Relaxed crystal structures

La2FeS4 (Fd-3m), relaxed in r2SCAN+rVV10:
{"group": "Fd-3m", "origin": 2, "cell": {"a": 11.423}, "sites": [["La", "16c", 0, 0, 0], ["Fe", "8b", 0.375, 0.375, 0.375], ["S", "32e", 0.2526, 0.2526, 0.2526]]}

La2FeS4 (Pbam), relaxed in r2SCAN+rVV10:
{"group": "Pbam", "cell": {"a": 7.112, "b": 11.017, "c": 4.194}, "sites": [["Fe", "2a", 0, 0, 0], ["La", "4h", 0.102, 0.322, 0.5], ["S", "4h", 0.2384, 0.0575, 0.5], ["S", "4g", 0.3848, 0.2992, 0]]}

La2FeS4 (I-42d), relaxed in r2SCAN+rVV10:
{"group": "I-42d", "cell": {"a": 8.377, "c": 9.159}, "sites": [["Fe", "4a", 0, 0, 0], ["La", "8d", 0.6419, 0.25, 0.125], ["S", "16e", 0.0663, 0.7209, 0.9336]]}

La2MgS4 (I-42d), relaxed in r2SCAN+rVV10:
{"group": "I-42d", "cell": {"a": 8.414, "c": 8.968}, "sites": [["Mg", "4a", 0, 0, 0], ["La", "8d", 0.6321, 0.25, 0.125], ["S", "16e", 0.0684, 0.7013, 0.9425]]}

La2FeS4 (I-4m2), relaxed in r2SCAN+rVV10:
{"group": "I-4m2", "cell": {"a": 4.032, "c": 20.44}, "sites": [["Fe", "2a", 0, 0, 0], ["La", "4e", 0, 0, 0.3398], ["S", "4e", 0, 0, 0.1948], ["S", "4f", 0, 0.5, 0.0557]]}

La2FeS4 (P2/c), relaxed in r2SCAN+rVV10:
{"group": "P2/c", "cell": {"a": 5.751, "b": 10.406, "c": 5.745, "beta": 94.62}, "sites": [["La", "2e", 0, 0.171, 0.25], ["La", "2f", 0.5, 0.8194, 0.25], ["Fe", "2e", 0, 0.51, 0.25], ["S", "2e", 0, 0.8913, 0.25], ["S", "2f", 0.5, 0.1091, 0.25], ["S", "4g", 0.2308, 0.3823, 0.5034]]}

La2FeS4 (Pnma), relaxed in r2SCAN+rVV10:
{"group": "Pnma", "cell": {"a": 10.896, "b": 4.079, "c": 15.163}, "sites": [["Fe", "4c", -0.0106, 0.25, 0.3391], ["La", "4c", 0.1538, 0.25, 0.9192], ["La", "4c", 0.2989, 0.25, 0.6739], ["S", "4c", 0.33, 0.25, 0.0627], ["S", "4c", 0.2054, 0.25, 0.323], ["S", "4c", 0.0339, 0.25, 0.0913], ["S", "4c", 0.0469, 0.25, 0.7351]]}

La2FeS4 (C2/m), relaxed in r2SCAN+rVV10:
{"group": "C2/m", "cell": {"a": 32.007, "b": 4.054, "c": 7.589, "beta": 95.55}, "sites": [["Fe", "2a", 0, 0, 0], ["Fe", "4i", 0.5456, 0, 0.7391], ["S", "4i", 0.5251, 0, 0.2262], ["S", "4i", 0.0639, 0, 0.8881], ["S", "4i", 0.604, 0, 0.5719], ["La", "4i", 0.0936, 0, 0.2802], ["La", "4i", 0.1503, 0, 0.802], ["S", "4i", 0.639, 0, 0.0977], ["S", "4i", 0.717, 0, 0.8578], ["S", "4i", 0.1947, 0, 0.471], ["La", "4i", 0.7257, 0, 0.2562]]}

La2FeS4 (P-1), relaxed in r2SCAN+rVV10:
{"group": "P-1", "cell": {"a": 4.072, "b": 7.546, "c": 54.182, "alpha": 89.48, "beta": 89.71, "gamma": 89.93}, "sites": [["La", "2i", 0.2278, 0.148, 0.3543], ["La", "2i", 0.2309, 0.249, 0.2818], ["La", "2i", 0.2392, 0.7541, 0.1611], ["La", "2i", 0.244, 0.6403, 0.0877], ["La", "2i", 0.2459, 0.142, 0.0602], ["La", "2i", 0.251, 0.2651, 0.9868], ["La", "2i", 0.2593, 0.7732, 0.8653], ["La", "2i", 0.2641, 0.6601, 0.792], ["La", "2i", 0.266, 0.1631, 0.7639], ["La", "2i", 0.2708, 0.2831, 0.6896], ["Fe", "2i", 0.2199, 0.3943, 0.4045], ["Fe", "2i", 0.2309, 0.3763, 0.504], ["Fe", "2i", 0.259, 0.3481, 0.6077], ["Fe", "2i", 0.2618, 0.8823, 0.4456], ["Fe", "2i", 0.2783, 0.8733, 0.5465], ["S", "2i", 0.2282, 0.4816, 0.3261], ["S", "2i", 0.231, 0.8548, 0.2766], ["S", "2i", 0.2319, 0.1707, 0.4333], ["S", "2i", 0.2346, 0.1278, 0.2308], ["S", "2i", 0.2351, 0.6861, 0.4135], ["S", "2i", 0.2358, 0.6313, 0.2127], ["S", "2i", 0.2384, 0.3612, 0.1679], ["S", "2i", 0.2423, 0.001, 0.1155], ["S", "2i", 0.2483, 0.1625, 0.5344], ["S", "2i", 0.2479, 0.5063, 0.0324], ["S", "2i", 0.2511, 0.8732, 0.98], ["S", "2i", 0.2546, 0.1494, 0.9353], ["S", "2i", 0.2559, 0.6506, 0.9168], ["S", "2i", 0.2584, 0.3802, 0.8721], ["S", "2i", 0.2596, 0.6634, 0.5161], ["S", "2i", 0.2623, 0.0202, 0.8197], ["S", "2i", 0.2638, 0.1369, 0.6371], ["S", "2i", 0.2681, 0.5235, 0.7368], ["S", "2i", 0.2713, 0.8903, 0.684], ["S", "2i", 0.2783, 0.649, 0.6164]]}

La2FeS4 (P21/c), relaxed in r2SCAN+rVV10:
{"group": "P2_1/n", "cell": {"a": 6.966, "b": 8.362, "c": 11.621, "beta": 100.35}, "sites": [["La", "4e", 0.2734, 0.3801, 0.5595], ["La", "4e", 0.3184, 0.0052, 0.3143], ["Fe", "4e", 0.2167, 0.7886, 0.5851], ["S", "4e", 0.2863, 0.0456, 0.5548], ["S", "4e", 0.0071, 0.7634, 0.7095], ["S", "4e", 0.5191, 0.6537, 0.6358], ["S", "4e", 0.1244, 0.6555, 0.4069]]}

La2FeS4 (P-1), relaxed in r2SCAN+rVV10:
{"group": "P-1", "cell": {"a": 6.488, "b": 6.533, "c": 8.039, "alpha": 108.01, "beta": 90.12, "gamma": 93.26}, "sites": [["La", "2i", 0.2305, 0.2635, 0.4418], ["La", "2i", 0.2315, 0.2471, 0.9362], ["Fe", "2i", 0.2571, 0.7454, 0.3084], ["S", "2i", 0.0091, 0.5069, 0.7577], ["S", "2i", 0.2348, 0.9339, 0.1136], ["S", "2i", 0.2393, 0.9273, 0.6002], ["S", "2i", 0.4962, 0.4972, 0.7545]]}

La2FeS4 (P2/c), relaxed in r2SCAN+rVV10:
{"group": "P2/c", "cell": {"a": 5.742, "b": 10.315, "c": 12.42, "beta": 113.01}, "sites": [["La", "4g", 0.1194, 0.1778, 0.126], ["La", "4g", 0.3714, 0.1754, 0.8766], ["Fe", "4g", 0.1338, 0.4913, 0.6305], ["S", "2e", 0, 0.3876, 0.25], ["S", "2f", 0.5, 0.6146, 0.25], ["S", "4g", 0.1302, 0.1086, 0.627], ["S", "4g", 0.2244, 0.3863, 0.9958], ["S", "4g", 0.381, 0.1117, 0.3765]]}

La2FeS4 (P21/m), relaxed in r2SCAN+rVV10:
{"group": "P2_1/m", "cell": {"a": 7.666, "b": 4.062, "c": 20.663, "beta": 96.95}, "sites": [["La", "2e", 0.0737, 0.25, 0.2642], ["La", "2e", 0.2334, 0.25, 0.0745], ["La", "2e", 0.6014, 0.25, 0.3441], ["La", "2e", 0.778, 0.25, 0.5362], ["Fe", "2e", 0.1911, 0.25, 0.915], ["Fe", "2e", 0.4378, 0.25, 0.8116], ["S", "2e", 0.2112, 0.25, 0.7242], ["S", "2e", 0.3886, 0.25, 0.5514], ["S", "2e", 0.4263, 0.25, 0.2096], ["S", "2e", 0.485, 0.25, 0.9216], ["S", "2e", 0.7008, 0.25, 0.67], ["S", "2e", 0.8513, 0.25, 0.0313], ["S", "2e", 0.9323, 0.25, 0.8439], ["S", "2e", 0.9794, 0.25, 0.414]]}

La2ZnS4 (P21/m), relaxed in r2SCAN+rVV10:
{"group": "P2_1/m", "cell": {"a": 7.644, "b": 4.049, "c": 21.435, "beta": 99.3}, "sites": [["La", "2e", 0.0511, 0.25, 0.2665], ["La", "2e", 0.2238, 0.25, 0.0843], ["La", "2e", 0.5865, 0.25, 0.3489], ["La", "2e", 0.7832, 0.25, 0.5355], ["Zn", "2e", 0.2062, 0.25, 0.9206], ["Zn", "2e", 0.4686, 0.25, 0.7987], ["S", "2e", 0.2259, 0.25, 0.7182], ["S", "2e", 0.3955, 0.25, 0.5505], ["S", "2e", 0.3898, 0.25, 0.2204], ["S", "2e", 0.4938, 0.25, 0.9056], ["S", "2e", 0.7207, 0.25, 0.6657], ["S", "2e", 0.845, 0.25, 0.0229], ["S", "2e", 0.9616, 0.25, 0.8419], ["S", "2e", 0.9687, 0.25, 0.4174]]}

La2ZnS4 (Pnma), relaxed in r2SCAN+rVV10:
{"group": "Pnma", "cell": {"a": 10.861, "b": 4.083, "c": 15.332}, "sites": [["Zn", "4c", -0.0137, 0.25, 0.3343], ["La", "4c", 0.1567, 0.25, 0.9216], ["La", "4c", 0.3018, 0.25, 0.6747], ["S", "4c", 0.3278, 0.25, 0.0667], ["S", "4c", 0.2006, 0.25, 0.3262], ["S", "4c", 0.0318, 0.25, 0.0903], ["S", "4c", 0.0521, 0.25, 0.7425]]}

La2FeS4 (P21/m), relaxed in HSE06+D3:
{"group": "P2_1/m", "cell": {"a": 7.596, "b": 4.029, "c": 20.576, "beta": 97.05}, "sites": [["La", "2e", 0.0706, 0.25, 0.2668], ["La", "2e", 0.2311, 0.25, 0.0775], ["La", "2e", 0.5985, 0.25, 0.3466], ["La", "2e", 0.7798, 0.25, 0.5357], ["Fe", "2e", 0.1957, 0.25, 0.9142], ["Fe", "2e", 0.4442, 0.25, 0.8079], ["S", "2e", 0.2116, 0.25, 0.7206], ["S", "2e", 0.39, 0.25, 0.5505], ["S", "2e", 0.4162, 0.25, 0.2136], ["S", "2e", 0.4946, 0.25, 0.9201], ["S", "2e", 0.7022, 0.25, 0.6678], ["S", "2e", 0.8519, 0.25, 0.0289], ["S", "2e", 0.936, 0.25, 0.841], ["S", "2e", 0.9768, 0.25, 0.4148]]}

La2FeS4 (P-1), relaxed in HSE06+D3:
{"group": "P-1", "cell": {"a": 6.806, "b": 6.858, "c": 7.228, "alpha": 87.95, "beta": 89.3, "gamma": 77.56}, "sites": [["La", "2i", 0.1981, 0.1886, 0.4489], ["La", "2i", 0.1977, 0.706, 0.0576], ["Fe", "2i", 0.3833, 0.5786, 0.661], ["S", "2i", 0.0675, 0.9825, 0.7586], ["S", "2i", 0.0816, 0.4885, 0.7342], ["S", "2i", 0.4223, 0.7628, 0.3868], ["S", "2i", 0.4232, 0.2976, 0.1308]]}
